Relaxed structures: amorphous Si57B37Ge6 oxide

A learned potential made each cell by melting and quenching, and DFT then relaxed it at 0 K.

A cell of the glass, with its volume free (B14Ge2O67Si21), relaxed in r2SCAN+rVV10:
104
Lattice="11.5405 0 0 0 11.5405 0 0 0 11.5405" pbc="T T T"
O 1.484 4.742 0.036
O 3.262 8.267 0.016
O 10.699 7.039 0.141
O 4.223 5.345 0.169
B 9.719 9.75 0.164
B 9.945 2.091 0.406
O 6.62 6.438 0.393
O 8.849 2.884 0.529
O 6.411 3.846 0.549
Si 3.164 11.219 0.62
O 3.212 2.913 1.088
Ge 2.901 4.644 1.08
O 5.62 8.369 1.273
O 10.257 9.294 1.334
O 2.35 0.744 1.494
O 10.71 1.713 1.477
Si 7.662 3.456 1.472
B 6.299 7.223 1.482
Si 4.017 8.559 1.469
Si 10.512 7.703 1.67
O 3.831 10.172 1.666
B 2.434 2.069 1.815
O 8.247 4.707 2.311
O 9.175 7.138 2.318
O 7.142 2.321 2.489
O 2.585 5.329 2.589
O 0.249 7.412 2.589
O 3.561 7.546 2.601
B 10.426 1.251 2.729
O 6.676 6.827 2.749
O 1.705 2.496 2.884
Si 8.119 6.143 3.031
O 9.177 0.791 3.087
O 11.379 1.225 3.703
Si 7.947 1.642 3.709
B 1.138 1.657 3.801
Si 3.193 6.401 3.827
B 0.472 6.673 3.761
O 10.95 5.974 4.293
O 1.645 6.675 4.392
O 6.934 0.783 4.609
O 8.588 2.866 4.583
O 3.907 4.999 4.591
O 8.407 6.049 4.63
O 1.859 1.277 4.889
O 3.943 7.414 4.969
O 5.307 2.753 5.238
Si 9.813 5.734 5.398
B 9.443 2.996 5.635
Si 5.914 1.339 5.749
Si 4.551 4.113 5.754
O 4.729 0.287 5.989
O 9.86 4.241 6.012
O 9.912 1.929 6.32
O 11.49 0.151 6.374
Si 1.421 0.806 6.379
B 10.219 0.628 6.495
Si 4.24 7.787 6.467
O 5.737 4.907 6.55
O 10.071 6.688 6.689
O 4.256 9.369 6.733
O 3.527 3.61 6.92
O 5.728 7.284 6.915
O 9.305 11.246 6.943
B 6.29 6.065 6.988
O 2.415 11.223 6.954
O 6.753 1.424 7.133
Si 3.993 10.893 7.081
O 1.412 2.115 7.327
O 3.148 7.147 7.52
O 7.516 5.952 7.655
O 0.634 7.952 7.71
O 9.776 9.074 7.739
Si 10.601 7.722 7.762
B 9.828 10.427 7.908
Si 2.6 2.94 8.05
Si 2.007 7.614 8.538
O 7.885 3.181 8.608
O 4.526 11.211 8.587
Si 7.145 1.743 8.658
O 1.973 4.074 8.977
Ge 7.491 4.814 8.962
O 10.376 10.984 9.048
O 3.338 1.937 9.074
O 10.296 6.991 9.337
O 8.154 0.688 9.351
O 2.401 8.911 9.405
Si 4.455 0.921 9.628
O 5.845 1.748 9.607
O 1.586 6.515 9.633
B 10.095 5.516 9.705
O 11.16 4.754 9.769
O 5.981 5.03 9.784
Si 1.231 5.003 10.022
O 8.831 5.262 10.015
Si 9.53 0.343 10.104
B 10.206 7.683 10.604
O 9.621 8.879 10.607
O 10.29 1.646 10.681
B 2.607 9.148 10.736
O 4.204 0.395 11.135
O 2.15 10.357 11.215
Si 5.78 5.158 11.389
O 9.292 11.007 11.48

A cell of the glass, with its volume free (B12Ge2O62Si20), relaxed in r2SCAN+rVV10:
96
Lattice="11.0362 0 0 0 11.0362 0 0 0 11.0362" pbc="T T T"
O 5.644 4.27 0.298
B 10.254 7.611 0.447
O 4.17 10.894 0.396
O 9.481 8.763 0.47
Si 9.93 10.282 0.852
O 8.65 0.196 1.151
O 9.946 6.494 1.15
Si 7.346 1.147 1.32
O 6.771 6.534 1.259
B 4.758 0.396 1.522
O 4.802 7.691 1.741
O 6.101 0.2 1.764
B 6.169 7.576 1.902
O 2.362 8.861 1.857
O 9.427 4.354 1.998
O 10.921 10.076 2.134
B 9.656 5.707 2.22
O 3.999 1.214 2.307
O 7.552 2.324 2.413
O 6.928 8.43 2.662
Si 3.723 8.459 2.66
Si 1.137 9.371 2.835
Ge 8.8 3.223 3.201
O 4.529 9.725 3.337
O 9.635 6.22 3.494
B 3.928 1.599 3.6
O 0.741 8.142 3.821
O 1.954 10.403 3.753
O 9.795 1.946 3.86
O 3.299 7.497 3.887
Ge 6.142 9.364 3.937
O 2.744 1.487 4.29
O 4.912 2.219 4.327
B 1.787 0.53 4.388
O 7.042 10.758 4.519
O 0.736 3.385 4.625
O 8.434 4.171 4.635
O 1.524 5.796 4.654
Si 1.89 7.348 4.667
Si 8.948 5.7 4.873
O 0.671 0.753 5.124
Si 10.862 2.124 5.063
O 7.64 6.589 5.13
O 6.019 8.262 5.292
Si 1.685 4.408 5.43
O 3.211 3.944 5.474
B 6.646 0.234 5.731
Si 4.38 2.874 5.744
B 7.164 7.68 5.774
O 9.968 5.856 6.136
O 2.032 7.894 6.178
O 5.513 10.784 6.322
O 7.333 1.237 6.368
O 5.618 3.704 6.356
O 10.306 2.356 6.546
O 3.882 1.725 6.796
O 7.833 8.281 6.801
O 1.116 4.564 6.938
O 3.101 10.157 6.959
Si 4.269 0.213 7.24
B 8.264 1.005 7.334
O 8.868 10.818 7.315
Si 10.808 5.331 7.433
Si 2.735 8.651 7.423
O 6.998 5.472 7.733
Si 5.764 4.402 7.79
B 8.751 8.014 7.767
B 9.951 10.171 7.835
O 4.027 7.805 7.98
O 9.832 8.825 8.007
Si 9.992 2.68 8.106
O 4.384 5.187 8.16
O 0.073 10.805 8.189
O 8.563 1.941 8.295
O 9.879 4.284 8.263
O 0.249 6.489 8.406
O 8.625 6.968 8.631
O 1.698 8.657 8.676
O 4.549 0.183 8.835
B 7.731 5.956 8.786
O 6.053 3.274 8.904
Si 4.032 6.529 9.009
O 0.063 2.14 9.161
Si 1.194 7.299 9.419
Si 0.545 0.617 9.491
O 2.561 6.438 9.697
O 2.137 0.637 9.787
Si 3.719 0.72 10.129
O 7.548 5.496 10.056
O 5.19 6.65 10.142
Si 5.709 2.908 10.436
O 4.227 2.232 10.458
O 10.799 0 10.757
O 0.387 7.629 10.76
O 6.844 1.881 10.985
Si 6.249 5.737 10.987

A cell of the glass, with its volume free (B14Ge2O65Si20), relaxed in r2SCAN+rVV10:
101
Lattice="11.47 0 0 0 11.47 0 0 0 11.47" pbc="T T T"
B 4.753 5.283 0.136
O 0.701 2.16 0.218
O 5.897 4.53 0.229
O 6.083 11.334 0.422
O 4.704 6.594 0.506
B 5.634 7.598 0.638
O 2 3.945 1.051
O 1.326 7.661 1.135
B 0.962 3.074 1.222
O 1.809 10.843 1.457
O 6.407 7.691 1.751
Si 5.779 11.29 1.996
O 0.183 3.136 2.311
O 4.269 10.762 2.366
O 5.894 1.348 2.485
O 10.584 6.804 2.53
Si 0.569 7.634 2.545
O 6.846 10.244 2.605
Si 2.769 11.285 2.678
B 9.996 8.066 2.775
Si 7.108 8.656 2.84
O 8.689 8.36 2.88
O 11.079 8.963 2.863
O 2.642 1.441 2.978
O 4.395 3.31 3.559
O 9.517 2.397 3.668
O 1.628 7.22 3.683
Si 5.592 2.238 3.796
Si 11.05 2.872 3.752
O 6.897 3.124 4.148
O 6.383 8.293 4.232
O 2.121 10.952 4.173
O 2.858 4.971 4.276
Si 1.905 1.114 4.434
O 0.397 1.667 4.47
B 3.954 4.183 4.506
O 11.126 4.243 4.591
Ge 8.29 2.4 4.88
Si 2.214 6.331 4.905
O 5.331 1.123 4.983
O 7.924 0.729 5.278
O 2.618 1.717 5.733
O 4.65 4.224 5.691
O 9.793 6.265 5.693
O 3.39 7.134 5.685
Si 6.532 8.697 5.786
Si 6.465 0.396 5.922
Si 11.048 5.225 5.857
O 0.995 6.01 5.929
O 6.258 10.274 6.028
O 8.08 8.34 6.144
O 8.563 3.377 6.302
B 4.393 6.978 6.609
O 5.461 7.821 6.621
Si 9.051 7.221 6.77
O 10.821 4.34 7.203
Si 2.601 2.067 7.313
Si 4.296 4.379 7.267
O 6.423 1.127 7.366
O 10.222 1.724 7.391
Si 9.648 3.245 7.496
O 2.832 3.677 7.493
O 4.339 5.967 7.567
O 10.244 7.902 7.648
O 8.132 6.381 7.836
O 3.878 1.332 7.975
O 1.264 1.54 8.001
O 5.374 3.507 8.13
Si 5.369 1.882 8.323
O 11.144 10.836 8.348
Si 11.269 0.996 8.387
O 9.003 3.539 8.944
O 6.856 8.336 9.098
Si 10.572 7.644 9.213
Si 7.76 7.003 9.293
O 11.428 6.282 9.404
B 0.254 10.175 9.407
O 5.601 10.28 9.556
O 5.697 1.452 9.84
O 11.388 8.912 9.797
O 10.857 1.418 9.877
B 6.047 9.042 9.94
O 9.165 7.44 10.005
B 1.105 5.936 10.051
O 1.197 10.874 10.098
O 6.957 5.96 10.198
B 9.136 3.654 10.302
O 1.406 4.636 10.325
Si 5.25 0.063 10.539
O 1.978 6.91 10.459
B 11.12 2.327 10.846
O 3.674 0.157 10.901
O 10.278 3.388 11.005
B 6.999 4.821 10.97
O 8.082 4.031 11.064
O 3.668 4.69 11.052
O 5.723 8.573 11.17
O 2.884 8.888 11.245
B 2.378 4.414 11.298
Ge 2.386 10.549 11.308
B 2.053 7.819 11.454

A cell of the glass, with its volume free (B12Ge3O64Si20), relaxed in r2SCAN+rVV10:
99
Lattice="11.2496 0 0 0 11.2496 0 0 0 11.2496" pbc="T T T"
B 8.042 0.189 0.056
O 3.125 6.861 0.159
O 6.712 0.346 0.283
O 6.342 2.657 0.476
O 0.269 10.23 0.46
O 8.809 10.457 0.617
Si 3.583 5.519 0.945
O 3.907 8.959 0.906
Ge 0.607 4.869 1.385
O 0.231 6.563 1.44
Si 10.082 7.37 1.406
O 2.316 4.734 1.563
O 0.621 1.568 1.663
B 6.702 2.531 1.797
O 8.888 6.35 1.82
Ge 0.857 11.101 1.852
O 8.008 2.172 2.103
O 4.584 5.808 2.165
O 2.533 10.78 2.159
Si 3.396 9.413 2.361
O 10.157 8.517 2.526
O 5.742 2.759 2.727
O 11.223 3.962 2.71
Si 0.162 2.385 2.999
O 6.727 5.398 2.995
O 2.476 8.237 2.992
B 5.414 5.718 3.244
B 8.631 2.213 3.326
Si 8.14 6.121 3.251
O 4.661 9.688 3.309
O 11.22 10.733 3.317
O 9.944 1.917 3.495
Si 10.674 9.307 3.828
O 5.781 0.723 3.897
B 5.49 2.055 3.871
O 7.839 7.571 3.886
B 1.626 7.718 3.919
O 1.304 2.11 4.117
O 9.071 5.209 4.244
O 1.765 6.413 4.299
O 7.927 2.61 4.439
O 5.001 5.982 4.525
O 0.626 8.458 4.497
Si 5.441 10.511 4.458
O 6.841 9.801 4.822
O 4.837 2.686 4.871
O 9.446 9.462 4.857
Si 8.009 8.718 4.999
Ge 8.569 3.947 5.362
Si 1.601 2.583 5.636
O 1.387 4.182 5.678
Si 1.699 5.747 5.777
O 4.524 10.609 5.809
Si 4.623 6.475 6.017
O 4.691 8.086 6.02
B 4.37 2.298 6.098
O 3.026 2.162 6.249
O 7.18 4.516 6.18
O 3.157 5.949 6.439
O 7.911 8.001 6.435
O 0.517 1.869 6.59
O 9.762 3.567 6.557
O 0.604 6.469 6.707
Si 4.483 9.42 6.925
O 5.237 2.132 7.14
O 5.515 5.997 7.281
Si 10.573 2.49 7.466
Si 6.816 5.113 7.628
O 3.048 9.29 7.656
O 9.664 1.243 7.921
Si 8.407 7.584 7.923
O 9.996 7.789 8.011
O 5.666 9.638 7.993
Si 0.18 7.07 8.147
O 8.001 6.043 8.221
O 7.693 10.846 8.263
B 6.963 9.695 8.389
Si 5.37 2.728 8.639
O 6.487 3.912 8.655
O 1.274 8.113 8.706
O 11.173 3.249 8.753
B 2.511 8.684 8.769
O 7.582 8.571 8.91
Si 9.028 0.215 8.961
O 3.914 3.323 8.994
O 11.241 5.856 9.186
O 10.019 10.282 9.522
O 5.783 1.562 9.68
Si 0.481 4.418 9.704
O 2.085 4.482 9.816
O 3.22 8.729 9.932
B 3.393 4.126 9.952
O 8.59 1.009 10.315
B 6.271 1.546 10.947
O 4.165 4.566 10.998
Si 10.083 9.778 11.074
O 11.157 4.17 11.199
B 3.398 8.17 11.163
O 9.92 8.162 11.24

A cell of the glass, with its volume free (B14Ge2O65Si20), relaxed in r2SCAN+rVV10:
101
Lattice="11.5616 0 0 0 11.5616 0 0 0 11.5616" pbc="T T T"
Si 5.961 9.693 0.164
B 1.415 6.728 0.322
O 11.025 0.521 0.651
O 6.634 11.049 0.753
O 5.93 4.327 1
O 0.946 7.744 1.002
O 2.819 9.208 0.996
O 0.5 3.746 1.054
Si 3.065 1.594 1.164
B 1.484 9.02 1.21
O 4.358 0.646 1.403
O 5.138 8.975 1.366
O 6.54 2.079 1.478
O 0.65 9.977 1.619
Si 5.955 0.592 1.721
Si 0.433 0.005 1.811
O 1.802 0.859 1.828
O 3.358 3.047 1.828
B 3.869 8.748 1.755
B 6.132 3.323 1.906
B 0.244 3.507 2.368
O 3.198 5.848 2.54
O 10.781 2.72 2.81
O 3.588 8.132 2.949
Ge 2.798 4.207 3.013
O 6.199 0.063 3.237
O 5.948 3.577 3.242
O 11.353 0.206 3.277
O 1.096 4.031 3.309
B 3.019 6.955 3.335
Si 10.865 1.576 3.967
B 5.727 0.381 4.474
O 3.622 3.792 4.486
O 2.262 6.895 4.473
O 9.389 1.356 4.576
Si 5.097 3.128 4.551
O 4.986 1.516 4.676
O 0.286 2.018 5.203
O 1.469 9.265 5.524
O 5.94 11.072 5.505
Si 2.08 7.783 5.815
O 5.776 3.731 5.896
O 10.879 10.109 6.029
Si 9.086 1.763 6.118
O 7.525 2.157 6.09
O 8.255 9.851 6.146
B 11.491 2.769 6.313
B 0.6 9.844 6.417
O 3.524 7.852 6.53
Si 6.715 10.141 6.545
O 10.138 2.916 6.598
B 6.871 3.273 6.555
O 0.985 7.098 6.803
O 5.972 8.739 6.805
Si 9.558 10.452 6.899
O 9.346 0.483 7.058
O 0.881 3.319 7.098
O 7.372 3.874 7.633
Si 4.566 8.479 7.582
O 0.988 10.145 7.704
O 4.083 9.959 8.045
O 6.757 10.932 7.998
Si 1.08 6.779 8.4
O 9.656 9.865 8.401
Si 1.491 3.776 8.526
O 1.825 5.359 8.491
O 6.542 6.174 8.576
B 7.021 0.451 8.68
O 9.083 5.418 8.747
O 2.857 2.947 8.761
Si 7.559 4.923 8.805
O 4.677 7.536 8.891
O 11.184 6.809 9.087
O 1.854 8.049 9.085
Si 1.345 9.592 9.186
O 4.264 0.775 9.258
B 5.434 6.484 9.321
O 7.259 1.422 9.373
Si 3.978 10.755 9.451
O 0.454 3.424 9.707
Si 3.708 2.173 9.885
Si 9.896 6.242 9.867
Si 10.13 10.297 9.89
O 2.438 10.529 9.913
O 10.127 0.343 10.045
O 0.04 9.668 10.138
O 7.236 4.301 10.261
O 4.892 3.106 10.433
O 5.084 5.762 10.44
O 8.929 7.371 10.484
O 5.005 10.109 10.501
Si 5.771 4.357 10.948
B 8.356 8.535 10.887
O 9.081 9.691 10.951
O 2.766 1.779 11.15
Ge 11.114 3.739 11.149
O 10.32 5.285 11.107
B 10.377 1.103 11.154
O 9.991 2.412 11.185
O 1.777 5.767 11.229
O 7.033 8.581 11.224

A cell of the glass, with its volume free (B14Ge2O67Si21), relaxed in r2SCAN+rVV10:
104
Lattice="11.5884 0 0 0 11.5884 0 0 0 11.5884" pbc="T T T"
Si 3.329 6.712 0.504
Si 0.051 0.686 0.791
O 4.771 10.172 0.852
B 11.485 3.368 0.985
Si 8.021 6.176 1.131
O 6.043 0.986 1.201
O 2.351 5.65 1.208
O 10.44 11.251 1.2
O 1.407 11.515 1.223
O 9.539 6.646 1.329
O 10.224 8.906 1.271
B 10.517 7.576 1.395
O 7.981 4.591 1.516
O 0.224 7.157 1.484
O 11.435 2.114 1.553
O 3.946 7.737 1.57
O 0.077 4.444 1.806
B 10.485 10.079 1.895
Si 0.939 5.779 1.993
Si 4.056 9.294 1.992
O 6.979 6.951 2.099
O 2.57 9.819 2.299
B 1.965 11.041 2.365
O 6.013 3.157 2.65
Si 5.722 1.554 2.662
Si 7.45 3.881 2.875
O 4.204 1.231 3.072
O 4.937 9.465 3.34
O 10.788 10.068 3.251
O 8.487 2.723 3.388
O 1.92 0.173 3.522
O 1.265 5.976 3.563
Si 6.913 6.67 3.697
O 6.686 0.877 3.775
O 7.221 5.095 3.94
Si 3.107 1.006 4.238
O 9.069 0.144 4.344
Si 8.092 1.442 4.349
O 10.344 7.031 4.317
O 5.483 7.114 4.289
O 8.045 7.601 4.367
Si 10.182 10.6 4.635
Si 4.986 8.607 4.705
O 2.589 2.416 4.82
Ge 0.342 6.639 4.874
B 9.267 7.639 4.985
O 1.23 8.063 5.444
O 3.544 8.529 5.422
O 9.594 9.168 5.403
O 3.684 0.143 5.508
B 2.533 7.681 5.727
O 11.191 11.173 5.738
O 7.925 2.052 5.826
O 6.02 9.275 5.765
O 0.606 5.484 6.179
O 2.817 6.439 6.26
O 0.501 2.431 6.381
Si 2.063 2.656 6.354
B 1.976 5.345 6.419
O 9.187 7.138 6.464
O 7.91 4.64 6.604
B 3.422 0.379 6.839
O 2.516 4.164 6.789
O 6.625 6.999 6.933
Si 8.417 3.098 6.965
O 9.983 3.208 7.13
Si 7.978 6.136 7.148
B 10.789 11.392 7.065
Si 6.451 8.606 7.175
O 2.878 1.554 7.271
Ge 9.505 8.902 7.273
B 11.132 2.367 7.444
O 10.684 0.968 7.662
O 7.861 9.194 7.749
O 10.422 10.263 7.808
O 3.706 10.985 7.751
O 7.641 2.59 8.308
O 5.332 8.918 8.284
O 10.482 7.838 8.515
O 2.733 8.607 8.472
Si 3.957 9.7 8.638
O 0.124 2.801 8.731
O 8.323 6.165 8.724
B 11.558 7.239 8.658
O 1.08 6.668 8.892
O 3.71 6.167 9.073
O 5.909 5.419 9.447
Si 2.577 7.272 9.357
Si 8.06 2.59 9.872
Si 7.451 5.54 9.941
B 4.72 5.82 9.954
O 9.522 2.007 10.124
Si 11.113 2.337 10.126
O 3.975 9.945 10.234
O 8.063 4.132 10.35
O 5.588 11.568 10.699
O 0.172 0.99 10.8
O 7.016 1.816 10.802
O 2.481 7.52 10.941
B 4.775 10.566 11.143
O 11.381 3.548 11.224
O 7.572 6.511 11.212
O 4.528 5.929 11.309
B 6.23 0.934 11.447
